Relaxed point defects in InScO6Sr4Se2Cu2 (P21/m)

Each is one defect in a periodic cell, named by the atoms that it adds and removes. Nearby atoms may have rearranged, and its site needn't be the most stable one. Unless it was free, the lattice is the bulk crystal's, which may come from another functional.

In in place of one Se atom (Cu16In9O48Sc8Se15Sr32, charge +2, atomic moments summing to 0.6 μB), relaxed in r2SCAN:
128
Lattice="-11.6433 0 -0.0062 -5.8217 11.5784 -0.0031 0.0192 0 -15.7308" pbc="T T T"
Cu -4.244 2.8 -15.729
Cu -4.26 5.883 -15.73
Cu -15.965 8.702 -15.735
Cu -10.211 8.75 -15.731
Cu -16.022 11.511 -15.734
Cu -13.046 11.518 -15.732
Cu -10.16 11.576 -15.732
In -8.719 4.352 -14.76
Se -11.666 1.419 -14.263
Se -2.887 4.333 -14.293
Se -11.681 7.271 -14.25
Se -5.777 7.281 -14.255
Se -14.521 10.108 -14.274
Se -8.714 10.142 -14.278
Se -5.77 1.427 -14.241
Sr -8.714 1.386 -12.805
Sr -2.886 1.447 -12.756
Sr -11.708 4.339 -12.778
Sr -5.737 4.337 -12.785
Sr -14.534 7.241 -12.754
Sr -8.718 7.314 -12.792
Sr -11.629 10.121 -12.77
Sr -5.812 10.124 -12.762
O -10.139 5.759 -11.462
O -10.141 2.927 -11.369
O -7.301 5.762 -11.377
O -15.969 11.55 -11.374
O -7.293 2.923 -11.272
O -4.322 5.769 -11.331
O -13.116 11.555 -11.262
O -10.155 11.561 -11.344
O -4.324 2.914 -11.215
O -13.111 5.77 -11.211
O -15.986 8.698 -11.201
O -10.153 8.707 -11.245
O -7.278 11.564 -11.215
O -1.461 2.919 -11.11
O -13.1 8.697 -11.113
O -7.295 8.704 -11.15
In -5.82 1.453 -10.952
In -11.606 1.458 -10.935
Sc -8.727 4.352 -10.917
In -11.609 7.221 -10.911
In -5.827 7.218 -10.935
Sc -14.55 10.13 -10.876
Sc -8.731 10.149 -10.869
Sc -2.908 4.35 -10.839
Sr -8.794 1.356 -9.181
Sr -3.028 1.378 -9.202
Sr -11.539 4.416 -9.205
Sr -5.742 4.412 -9.188
Sr -14.682 7.153 -9.207
Sr -8.791 7.172 -9.178
Sr -11.558 10.24 -9.211
Sr -5.72 10.255 -9.206
O -8.865 4.511 -8.957
O -5.662 1.249 -8.87
O -11.352 1.256 -8.868
O -3.102 4.528 -8.885
O -11.339 6.957 -8.853
O -5.677 6.965 -8.86
O -14.708 10.345 -8.918
O -8.907 10.324 -8.911
O -11.813 4.094 -6.887
O -6.093 4.085 -6.881
O -11.85 9.911 -6.877
O -6.031 9.921 -6.874
O -8.563 1.624 -6.796
O -2.723 1.609 -6.822
O -8.548 7.437 -6.806
O -14.37 7.453 -6.841
Sr -8.645 4.248 -6.561
Sr -11.709 1.542 -6.546
Sr -5.899 1.542 -6.528
Sr -2.784 4.249 -6.526
Sr -11.712 7.345 -6.548
Sr -5.897 7.348 -6.533
Sr -14.443 10.051 -6.544
Sr -8.629 10.073 -6.537
Sc -2.896 1.452 -4.857
Sc -8.72 7.249 -4.853
Sc -14.542 7.253 -4.88
Sc -8.719 1.46 -4.838
In -11.631 4.339 -4.816
In -5.833 4.339 -4.823
In -11.642 10.128 -4.802
In -5.821 10.131 -4.797
O -4.339 0.017 -4.59
O -10.156 5.812 -4.561
O -4.346 5.814 -4.631
O -10.16 0.028 -4.522
O -1.476 0.016 -4.485
O -10.153 2.877 -4.45
O -4.342 2.875 -4.51
O -13.112 5.816 -4.538
O -7.297 5.817 -4.467
O -15.981 8.67 -4.497
O -7.296 0.029 -4.444
O -1.471 2.872 -4.394
O -13.126 8.671 -4.386
O -10.159 8.66 -4.432
O -7.302 2.873 -4.338
O -7.302 8.658 -4.337
Sr -11.651 1.429 -2.969
Sr -5.8 1.433 -2.968
Sr -8.734 4.352 -2.953
Sr -2.915 4.351 -2.996
Sr -11.657 7.243 -2.976
Sr -5.801 7.242 -2.976
Sr -14.557 10.139 -2.946
Sr -8.733 10.132 -2.942
Se -2.919 1.402 -1.502
Se -11.767 4.353 -1.511
Se -5.693 4.351 -1.492
Se -14.567 7.269 -1.513
Se -11.639 10.139 -1.461
Se -5.812 10.133 -1.46
Se -8.732 1.596 -1.208
Se -8.762 7.088 -1.221
Cu -10.565 2.854 -0.081
Cu -6.903 2.852 -0.061
Cu -10.58 5.834 -0.052
Cu -6.918 5.866 -0.084
Cu -1.551 2.799 -0.007
Cu -13.216 5.878 -0.009
Cu -13.114 8.684 -0.013
Cu -7.249 8.742 -0.008
Cu -7.3 11.558 -0.007

In in place of one Se atom (Cu16In9O48Sc8Se15Sr32, charge -2, atomic moments summing to 0.6 μB), loosely relaxed in r2SCAN:
128
Lattice="-11.6433 0 -0.0062 -5.8217 11.5784 -0.0031 0.0192 0 -15.7308" pbc="T T T"
Cu -10.244 8.62 -15.732
Cu -9.882 0.157 -15.627
Cu -1.784 0.226 -15.614
Cu -9.897 2.722 -15.617
Cu -1.709 2.756 -15.625
In -11.64 1.431 -14.261
Se -5.818 1.451 -14.251
Se -8.615 4.384 -14.306
Se -2.974 4.387 -14.3
Se -11.633 7.166 -14.289
Se -5.801 7.293 -14.287
Se -14.423 10.093 -14.303
Se -8.773 10.082 -14.333
Sr -2.963 1.448 -12.771
Sr -11.612 4.372 -12.81
Sr -5.807 4.354 -12.787
Sr -14.527 7.236 -12.828
Sr -8.703 7.239 -12.828
Sr -11.621 10.12 -12.794
Sr -5.784 10.09 -12.815
Sr -8.659 1.446 -12.748
O -4.34 5.791 -11.357
O -10.154 8.679 -11.37
In -11.649 1.444 -11.332
O -4.34 2.934 -11.294
O -10.135 5.774 -11.341
O -15.953 8.693 -11.344
O -7.284 8.709 -11.255
O -10.164 11.533 -11.292
O -10.093 2.949 -11.183
O -13.113 5.775 -11.24
O -7.27 5.792 -11.222
O -13.083 8.691 -11.237
O -15.92 11.517 -11.178
O -7.261 2.924 -11.114
O -13.086 11.555 -11.098
O -1.505 2.955 -10.985
O -7.337 11.533 -10.953
Sc -8.705 4.378 -10.858
Sc -2.93 4.379 -10.867
In -11.62 7.211 -10.935
In -5.8 7.264 -10.923
Sc -14.526 10.092 -10.858
Sc -8.748 10.095 -10.86
In -5.778 1.447 -10.827
Sr -8.935 1.457 -9.276
Sr -11.554 4.086 -9.258
Sr -2.838 1.47 -9.229
Sr -5.73 4.413 -9.19
Sr -14.659 7.227 -9.179
Sr -8.841 7.246 -9.176
Sr -11.555 10.04 -9.196
Sr -5.73 10.389 -9.249
O -11.441 1.459 -8.961
O -8.901 4.435 -8.893
O -3.145 4.476 -8.898
O -5.573 7.111 -8.853
O -11.399 7.383 -8.861
O -8.972 9.943 -8.896
O -14.719 9.996 -8.894
O -5.453 1.482 -8.779
O -11.874 4.204 -6.881
O -6.095 4.505 -6.862
O -11.913 10.013 -6.866
O -6.055 10.315 -6.874
O -8.627 1.423 -6.83
O -2.588 1.426 -6.809
O -14.325 7.183 -6.799
O -8.521 7.232 -6.793
Sr -11.678 1.441 -6.566
Sr -5.905 1.428 -6.492
Sr -2.786 4.346 -6.527
Sr -8.646 4.371 -6.518
Sr -5.91 7.183 -6.521
Sr -11.728 7.268 -6.528
Sr -14.468 10.127 -6.52
Sr -8.607 10.149 -6.53
Sc -8.743 1.446 -4.842
Sc -2.867 1.446 -4.844
In -11.65 4.312 -4.789
In -5.828 4.365 -4.789
Sc -14.538 7.229 -4.835
Sc -8.719 7.239 -4.826
In -11.648 10.106 -4.789
In -5.828 10.162 -4.784
O -4.343 0.01 -4.675
O -4.346 2.88 -4.684
O -10.164 5.795 -4.609
O -15.984 8.673 -4.641
O -10.154 0.019 -4.486
O -7.296 0.014 -4.496
O -10.158 2.871 -4.491
O -7.299 2.882 -4.508
O -4.344 5.821 -4.504
O -10.167 8.648 -4.506
O -7.297 8.676 -4.461
O -1.484 2.871 -4.351
O -13.117 5.796 -4.443
O -7.303 5.827 -4.373
O -13.124 8.644 -4.39
O -1.483 0.023 -4.332
Sr -5.831 1.449 -3.009
Sr -8.745 4.339 -2.925
Sr -2.909 4.348 -2.918
Sr -11.643 7.194 -2.926
Sr -5.819 7.274 -2.926
Sr -14.563 10.132 -2.93
Sr -8.727 10.125 -2.915
Sr -11.652 1.442 -2.82
Se -8.584 1.452 -1.605
Se -3.106 1.46 -1.619
Se -5.821 4.366 -1.492
Se -14.564 7.235 -1.468
Se -8.754 7.234 -1.464
Se -11.64 10.105 -1.496
Se -5.786 10.129 -1.455
Se -11.634 4.311 -1.437
Cu -7.222 0.028 -0.03
Cu -4.446 0.016 -0.017
Cu -7.228 2.879 -0.02
Cu -4.426 2.885 -0.021
Cu -13.109 5.726 -0.022
Cu -10.183 5.714 -0.013
Cu -4.424 5.845 -0.004
Cu -7.223 5.866 -0.012
Cu -13.048 8.609 -0.008
Cu -7.257 8.717 -0.034
Cu -15.982 8.75 -0.009

In in place of one Sr atom (Cu16In9O48Sc8Se16Sr31, charge +1), relaxed in r2SCAN:
128
Lattice="-11.6433 0 -0.0062 -5.8217 11.5784 -0.0031 0.0192 0 -15.7308" pbc="T T T"
Cu -10.219 0.046 -15.731
Cu -10.207 2.904 -15.725
Cu -4.193 2.964 -15.714
Cu -4.217 5.741 -15.707
Cu -10.168 5.787 -15.73
Cu -7.349 5.775 -15.73
Cu -13.04 8.606 -15.736
Cu -10.216 8.608 -15.729
Cu -4.358 8.684 -15.726
Cu -10.165 11.577 -15.732
Se -11.662 1.474 -14.271
Se -5.769 1.491 -14.289
Se -8.745 4.338 -14.253
Se -5.777 7.188 -14.289
Se -14.503 10.128 -14.316
Se -8.702 10.099 -14.301
Se -2.686 4.342 -14.201
Se -11.635 7.15 -14.236
Sr -8.729 1.441 -12.854
Sr -2.881 1.433 -12.817
Sr -5.808 4.338 -12.829
Sr -8.723 7.236 -12.839
Sr -14.521 7.252 -12.815
Sr -11.627 10.116 -12.818
Sr -5.8 10.137 -12.817
In -11.704 4.361 -12.485
O -10.266 3 -11.474
O -10.255 5.695 -11.439
O -10.142 0.006 -11.321
O -4.326 2.909 -11.313
O -13.052 2.976 -11.256
O -4.326 5.773 -11.323
O -15.975 8.715 -11.324
O -10.14 8.68 -11.311
O -10.154 11.546 -11.324
O -7.333 2.894 -11.202
O -13.052 5.717 -11.236
O -7.328 5.782 -11.187
O -7.279 8.718 -11.204
O -13.102 11.543 -11.218
O -1.478 0.009 -11.134
O -13.119 8.678 -11.14
In -5.813 1.441 -10.971
In -5.811 7.239 -10.965
In -11.619 1.449 -10.93
Sc -8.741 4.338 -10.939
Sc -2.938 4.343 -10.895
In -11.618 7.242 -10.912
Sc -14.554 10.139 -10.903
Sc -8.733 10.126 -10.896
Sr -8.783 1.425 -9.164
Sr -3.04 1.411 -9.183
Sr -5.748 4.343 -9.204
Sr -14.68 7.264 -9.187
Sr -8.782 7.252 -9.168
Sr -5.732 10.104 -9.21
Sr -11.555 10.174 -9.209
Sr -11.538 4.344 -9.133
O -8.947 4.313 -8.965
O -5.603 1.436 -8.874
O -11.34 1.571 -8.86
O -3.106 4.337 -8.928
O -5.593 7.263 -8.871
O -14.754 10.144 -8.928
O -8.933 10.111 -8.921
O -11.337 7.143 -8.846
O -6.084 4.345 -6.878
O -6.049 10.129 -6.87
O -11.878 10.153 -6.871
O -2.707 1.431 -6.803
O -8.499 1.45 -6.788
O -11.884 4.347 -6.834
O -8.496 7.214 -6.794
O -14.348 7.27 -6.809
Sr -5.897 1.428 -6.504
Sr -11.715 1.453 -6.507
Sr -8.635 4.347 -6.528
Sr -2.798 4.345 -6.51
Sr -11.716 7.218 -6.5
Sr -5.895 7.236 -6.505
Sr -14.443 10.14 -6.517
Sr -8.617 10.137 -6.511
Sc -8.706 1.448 -4.812
Sc -2.894 1.442 -4.822
In -11.643 4.343 -4.75
In -5.826 4.343 -4.794
Sc -14.536 7.245 -4.83
Sc -8.704 7.231 -4.818
In -11.642 10.135 -4.783
In -5.817 10.132 -4.779
O -4.339 2.877 -4.553
O -4.338 5.808 -4.559
O -10.154 8.663 -4.556
O -10.155 0.022 -4.541
O -4.336 0.019 -4.523
O -10.155 2.875 -4.538
O -10.155 5.81 -4.531
O -15.979 8.665 -4.527
O -7.286 0.028 -4.38
O -1.47 0.02 -4.402
O -7.288 2.877 -4.384
O -1.475 2.869 -4.404
O -13.119 5.818 -4.406
O -7.288 5.807 -4.374
O -13.112 8.666 -4.412
O -7.287 8.66 -4.405
Sr -11.634 1.446 -2.926
Sr -5.813 1.456 -2.908
Sr -8.732 4.34 -2.913
Sr -2.92 4.344 -2.937
Sr -11.633 7.242 -2.932
Sr -5.811 7.231 -2.916
Sr -14.551 10.138 -2.918
Sr -8.732 10.125 -2.921
Se -2.922 1.432 -1.455
Se -11.639 4.355 -1.455
Se -14.575 7.249 -1.472
Se -8.742 7.239 -1.451
Se -8.749 1.448 -1.441
Se -5.782 4.34 -1.355
Se -11.635 10.113 -1.412
Se -5.813 10.129 -1.431
Cu -1.477 2.875 -0.084
Cu -13.137 5.856 -0.092
Cu -7.244 0.061 -0.003
Cu -7.362 2.908 -0.003
Cu -7.245 8.629 -0.011
Cu -7.276 11.577 -0.004

In in place of one Sr atom (Cu16In9O48Sc8Se16Sr31, charge -1), relaxed in r2SCAN:
128
Lattice="-11.6433 0 -0.0062 -5.8217 11.5784 -0.0031 0.0192 0 -15.7308" pbc="T T T"
Cu -10.176 0.001 -15.725
Cu -4.343 0.002 -15.722
Cu -13.081 2.902 -15.735
Cu -10.173 2.899 -15.725
Cu -4.361 2.874 -15.728
Cu -10.166 5.791 -15.724
Cu -15.985 8.684 -15.735
Cu -10.165 8.679 -15.729
Se -11.641 1.448 -14.315
Se -5.827 1.439 -14.297
Se -8.707 4.339 -14.311
Se -2.9 4.344 -14.33
Se -11.636 7.239 -14.317
Se -5.822 7.247 -14.304
Se -14.526 10.128 -14.296
Se -8.703 10.128 -14.293
Sr -8.724 1.436 -12.82
Sr -2.898 1.448 -12.823
Sr -5.812 4.34 -12.804
Sr -14.54 7.228 -12.828
Sr -8.722 7.243 -12.822
Sr -11.637 10.101 -12.787
Sr -5.815 10.156 -12.785
Sr -11.658 4.338 -12.73
O -10.117 2.868 -11.392
O -10.12 5.81 -11.402
O -4.335 5.754 -11.354
O -1.533 2.849 -11.323
O -4.336 2.923 -11.35
O -13.177 5.827 -11.322
O -15.984 8.699 -11.328
O -10.159 8.7 -11.329
O -15.98 11.557 -11.337
O -10.16 11.557 -11.326
O -7.304 2.92 -11.219
O -7.302 5.758 -11.234
O -13.101 8.7 -11.188
O -7.296 8.699 -11.191
O -13.117 11.557 -11.187
O -7.278 11.556 -11.181
In -5.811 1.457 -10.968
In -5.812 7.219 -10.968
In -11.632 1.495 -10.874
Sc -8.773 4.342 -10.906
Sc -2.886 4.338 -10.867
In -11.633 7.184 -10.878
Sc -14.561 10.118 -10.907
Sc -8.738 10.135 -10.901
Sr -8.794 1.396 -9.221
Sr -3.047 1.45 -9.221
Sr -5.775 4.338 -9.222
Sr -14.695 7.21 -9.227
Sr -8.793 7.253 -9.216
Sr -11.559 10.072 -9.228
Sr -5.737 10.18 -9.224
O -5.592 1.536 -8.883
In -11.406 4.337 -8.933
O -8.866 4.373 -8.914
O -3.253 4.352 -8.921
O -5.6 7.16 -8.881
O -14.733 10.108 -8.931
O -8.91 10.158 -8.925
O -11.321 1.161 -8.823
O -11.326 7.51 -8.825
O -6.101 4.354 -6.874
O -6.076 9.954 -6.879
O -11.91 10.352 -6.893
O -8.537 1.455 -6.799
O -2.662 1.518 -6.834
O -11.739 4.397 -6.76
O -14.315 7.141 -6.836
O -8.532 7.226 -6.797
Sr -5.916 1.429 -6.553
Sr -2.75 4.345 -6.584
Sr -11.684 1.479 -6.509
Sr -8.623 4.346 -6.517
Sr -11.687 7.148 -6.513
Sr -5.915 7.237 -6.547
Sr -8.616 10.094 -6.539
Sr -14.447 10.163 -6.544
Sc -2.883 1.459 -4.867
Sc -14.525 7.221 -4.866
Sc -8.701 1.447 -4.818
In -5.811 4.341 -4.812
Sc -8.702 7.236 -4.816
In -5.819 10.105 -4.808
In -11.641 10.151 -4.829
In -11.62 4.342 -4.657
O -10.161 0.008 -4.609
O -4.319 0.026 -4.557
O -15.963 8.653 -4.557
O -10.161 8.675 -4.609
O -1.459 0.02 -4.465
O -10.144 2.859 -4.491
O -4.326 2.876 -4.547
O -10.141 5.822 -4.479
O -4.325 5.803 -4.545
O -13.103 8.665 -4.483
O -7.297 0.022 -4.374
O -7.285 2.874 -4.411
O -1.459 2.866 -4.405
O -13.104 5.819 -4.387
O -7.284 5.809 -4.406
O -7.298 8.659 -4.375
Sr -11.638 1.422 -2.926
Sr -5.801 1.45 -2.937
Sr -8.701 4.342 -2.9
Sr -2.922 4.34 -2.932
Sr -5.801 7.228 -2.934
Sr -11.636 7.266 -2.926
Sr -14.547 10.117 -2.945
Sr -8.732 10.145 -2.944
Se -8.743 1.441 -1.463
Se -2.918 1.443 -1.466
Se -11.631 4.345 -1.479
Se -5.802 4.34 -1.462
Se -14.56 7.247 -1.472
Se -8.738 7.244 -1.467
Se -11.621 10.133 -1.468
Se -5.804 10.129 -1.468
Cu -7.28 2.899 -0.006
Cu -13.1 5.788 -0.007
Cu -7.274 5.788 -0.007
Cu -4.379 5.805 -0.002
Cu -13.095 8.691 -0.006
Cu -7.284 8.69 -0.013
Cu -13.109 11.572 -0.015
Cu -7.279 11.576 -0.005

In in place of one Cu atom (Cu15In9O48Sc8Se16Sr32, charge +2), relaxed in r2SCAN:
128
Lattice="-11.6433 0 -0.0062 -5.8217 11.5784 -0.0031 0.0192 0 -15.7308" pbc="T T T"
In -10.162 -0.001 -15.725
Cu -4.342 2.91 -15.731
Cu -7.195 2.978 -15.669
Cu -10.153 3.147 -15.73
Cu -10.152 5.83 -15.732
Cu -4.343 5.754 -15.73
Cu -4.361 8.435 -15.731
Cu -7.318 8.601 -15.668
Cu -10.168 11.576 -15.732
Se -11.701 1.508 -14.312
Se -5.799 1.464 -14.262
Se -2.874 4.336 -14.278
Se -11.639 7.238 -14.282
Se -14.461 10.059 -14.309
Se -8.716 10.112 -14.263
Se -8.693 4.361 -14.246
Se -5.823 7.215 -14.25
Sr -2.915 1.444 -12.772
Sr -5.805 4.345 -12.77
Sr -11.632 4.376 -12.772
Sr -14.535 7.198 -12.773
Sr -8.715 7.234 -12.77
Sr -11.604 10.132 -12.778
Sr -8.67 1.488 -12.729
Sr -5.857 10.091 -12.729
O -15.976 11.555 -11.399
O -10.153 2.922 -11.331
O -4.333 2.91 -11.318
O -10.158 5.776 -11.313
O -4.325 5.755 -11.308
O -15.975 8.701 -11.336
O -10.148 8.711 -11.317
O -10.152 11.555 -11.32
O -7.288 2.918 -11.156
O -1.456 2.905 -11.232
O -13.107 5.768 -11.167
O -7.286 5.77 -11.183
O -13.117 8.712 -11.239
O -7.286 8.7 -11.158
O -13.111 11.561 -11.209
O -7.283 11.557 -11.198
In -11.616 1.444 -10.933
In -5.802 1.444 -10.922
Sc -2.905 4.325 -10.887
Sc -8.737 4.354 -10.875
In -5.797 7.227 -10.915
In -11.63 7.252 -10.937
Sc -14.562 10.136 -10.906
Sc -8.734 10.135 -10.878
Sr -3.007 1.443 -9.191
Sr -8.816 1.454 -9.182
Sr -5.72 4.331 -9.208
Sr -11.552 4.36 -9.217
Sr -14.636 7.226 -9.207
Sr -8.832 7.252 -9.197
Sr -11.55 10.138 -9.21
Sr -5.725 10.124 -9.195
O -11.364 1.427 -8.867
O -5.565 1.432 -8.851
O -3.096 4.301 -8.923
O -8.95 4.352 -8.915
O -11.4 7.268 -8.862
O -14.761 10.149 -8.944
O -8.936 10.146 -8.918
O -5.539 7.236 -8.847
O -11.877 4.344 -6.89
O -6.088 4.312 -6.885
O -6.05 10.145 -6.873
O -11.913 10.153 -6.893
O -8.533 1.442 -6.802
O -2.674 1.434 -6.821
O -14.342 7.232 -6.828
O -8.499 7.285 -6.818
Sr -14.453 10.13 -6.564
Sr -5.91 1.445 -6.531
Sr -11.718 1.457 -6.547
Sr -2.795 4.335 -6.541
Sr -8.638 4.353 -6.54
Sr -11.727 7.246 -6.533
Sr -5.891 7.228 -6.527
Sr -8.616 10.139 -6.546
Sc -2.892 1.446 -4.863
Sc -14.538 7.229 -4.865
Sc -8.708 7.259 -4.857
Sc -8.72 1.449 -4.839
In -5.833 4.332 -4.815
In -11.643 4.356 -4.818
In -11.65 10.139 -4.827
In -5.821 10.137 -4.804
O -4.341 0.024 -4.567
O -4.342 2.871 -4.564
O -10.154 5.823 -4.572
O -4.346 5.803 -4.568
O -10.16 8.678 -4.562
O -10.163 0.023 -4.494
O -10.165 2.882 -4.538
O -15.979 8.665 -4.55
O -7.297 0.028 -4.398
O -1.474 0.026 -4.397
O -7.307 2.872 -4.377
O -1.48 2.883 -4.437
O -13.117 5.816 -4.418
O -7.294 5.819 -4.439
O -13.112 8.657 -4.444
O -7.285 8.672 -4.375
Sr -11.669 1.489 -3.006
Sr -5.782 1.451 -2.971
Sr -2.926 4.347 -2.968
Sr -8.738 4.388 -2.971
Sr -11.626 7.24 -2.972
Sr -5.811 7.201 -2.97
Sr -14.527 10.095 -3.01
Sr -8.769 10.137 -2.971
Se -2.932 1.459 -1.48
Se -5.817 4.339 -1.455
Se -11.637 4.366 -1.486
Se -14.555 7.221 -1.493
Se -8.734 7.249 -1.459
Se -11.623 10.125 -1.482
Se -8.688 1.515 -1.447
Se -5.869 10.07 -1.444
Cu -1.534 2.982 -0.092
Cu -13.008 8.584 -0.096
Cu -7.062 0.005 -0.005
Cu -1.679 0.001 -0.002
Cu -13.103 5.788 -0.014
Cu -7.282 5.788 -0.007
Cu -10.195 8.672 -0.005

In in place of one Cu atom (Cu15In9O48Sc8Se16Sr32, charge +1, atomic moments summing to 0.7 μB), relaxed in r2SCAN:
128
Lattice="-11.6433 0 -0.0062 -5.8217 11.5784 -0.0031 0.0192 0 -15.7308" pbc="T T T"
Cu -10.146 3.04 -15.734
Cu -7.183 2.984 -15.722
Cu -4.339 5.792 -15.731
Cu -7.328 8.598 -15.726
Cu -4.34 8.551 -15.729
In -16.007 11.577 -15.668
Cu -10.168 11.576 -15.731
Se -5.807 1.459 -14.282
Se -8.692 4.351 -14.263
Se -2.914 4.371 -14.261
Se -11.602 7.211 -14.268
Se -5.822 7.234 -14.274
Se -14.348 9.963 -14.258
Se -8.703 10.124 -14.285
Se -11.816 1.634 -14.235
Sr -8.685 1.475 -12.767
Sr -2.927 1.462 -12.77
Sr -11.645 4.382 -12.767
Sr -5.809 4.353 -12.782
Sr -14.523 7.206 -12.77
Sr -8.711 7.234 -12.782
Sr -11.594 10.121 -12.78
Sr -5.84 10.109 -12.764
O -15.973 11.559 -11.412
O -10.157 2.923 -11.33
O -4.342 2.922 -11.305
O -10.152 5.773 -11.304
O -4.334 5.769 -11.302
O -15.972 8.707 -11.339
O -10.143 8.707 -11.311
O -10.152 11.557 -11.311
O -7.289 2.916 -11.181
O -13.11 5.773 -11.152
O -7.286 5.772 -11.163
O -7.285 8.707 -11.185
O -13.11 11.564 -11.216
O -7.287 11.558 -11.205
O -1.472 2.917 -11.13
O -13.104 8.707 -11.149
In -11.621 1.445 -10.956
In -5.807 1.446 -10.927
Sc -8.736 4.343 -10.88
Sc -2.918 4.341 -10.862
In -11.62 7.243 -10.911
In -5.801 7.242 -10.918
Sc -14.557 10.139 -10.916
Sc -8.728 10.136 -10.883
Sr -8.825 1.431 -9.189
Sr -3 1.447 -9.197
Sr -11.547 4.34 -9.219
Sr -5.735 4.337 -9.215
Sr -14.646 7.246 -9.207
Sr -8.818 7.245 -9.203
Sr -11.548 10.144 -9.213
Sr -5.725 10.155 -9.197
O -11.365 1.389 -8.879
O -5.575 1.43 -8.852
O -8.94 4.315 -8.918
O -3.135 4.338 -8.903
O -8.915 10.141 -8.918
O -14.774 10.185 -8.949
O -11.364 7.248 -8.841
O -5.553 7.277 -8.847
O -11.887 4.304 -6.894
O -6.087 4.324 -6.896
O -11.925 10.154 -6.892
O -6.028 10.176 -6.861
O -8.554 1.413 -6.796
O -2.663 1.441 -6.821
O -14.331 7.265 -6.828
O -8.5 7.257 -6.829
Sr -14.469 10.144 -6.561
Sr -11.705 1.435 -6.548
Sr -5.919 1.436 -6.525
Sr -8.631 4.337 -6.537
Sr -2.799 4.335 -6.533
Sr -11.723 7.245 -6.523
Sr -5.896 7.244 -6.523
Sr -8.602 10.138 -6.536
Sc -2.887 1.446 -4.86
Sc -14.535 7.239 -4.865
Sc -8.714 7.242 -4.87
Sc -8.719 1.444 -4.824
In -11.645 4.34 -4.82
In -5.824 4.338 -4.827
In -11.653 10.135 -4.823
In -5.821 10.137 -4.779
O -4.34 0.021 -4.58
O -4.333 2.876 -4.572
O -10.16 5.81 -4.588
O -4.339 5.807 -4.584
O -15.98 8.662 -4.554
O -10.168 8.665 -4.58
O -10.16 0.021 -4.478
O -10.161 2.877 -4.535
O -7.293 0.025 -4.392
O -1.478 0.023 -4.397
O -7.294 2.873 -4.43
O -1.475 2.875 -4.417
O -13.116 5.812 -4.437
O -7.295 5.812 -4.438
O -13.113 8.659 -4.424
O -7.297 8.662 -4.439
Sr -11.661 1.474 -2.974
Sr -5.782 1.459 -2.967
Sr -2.917 4.346 -2.96
Sr -8.732 4.375 -2.969
Sr -11.631 7.23 -2.964
Sr -5.818 7.201 -2.971
Sr -14.533 10.104 -2.976
Sr -8.77 10.122 -2.971
Se -2.931 1.441 -1.475
Se -8.643 1.557 -1.5
Se -11.645 4.35 -1.471
Se -5.792 4.359 -1.471
Se -14.548 7.225 -1.483
Se -8.76 7.221 -1.474
Se -5.917 10.008 -1.525
Se -11.621 10.136 -1.479
Cu -1.591 3 -0.071
Cu -12.965 8.568 -0.079
Cu -7.172 0.004 -0.009
Cu -1.561 0.005 -0.004
Cu -4.361 2.899 -0.004
Cu -13.103 5.788 -0.008
Cu -10.178 5.788 -0.004
Cu -7.28 5.788 -0.009
Cu -10.189 8.684 -0.007
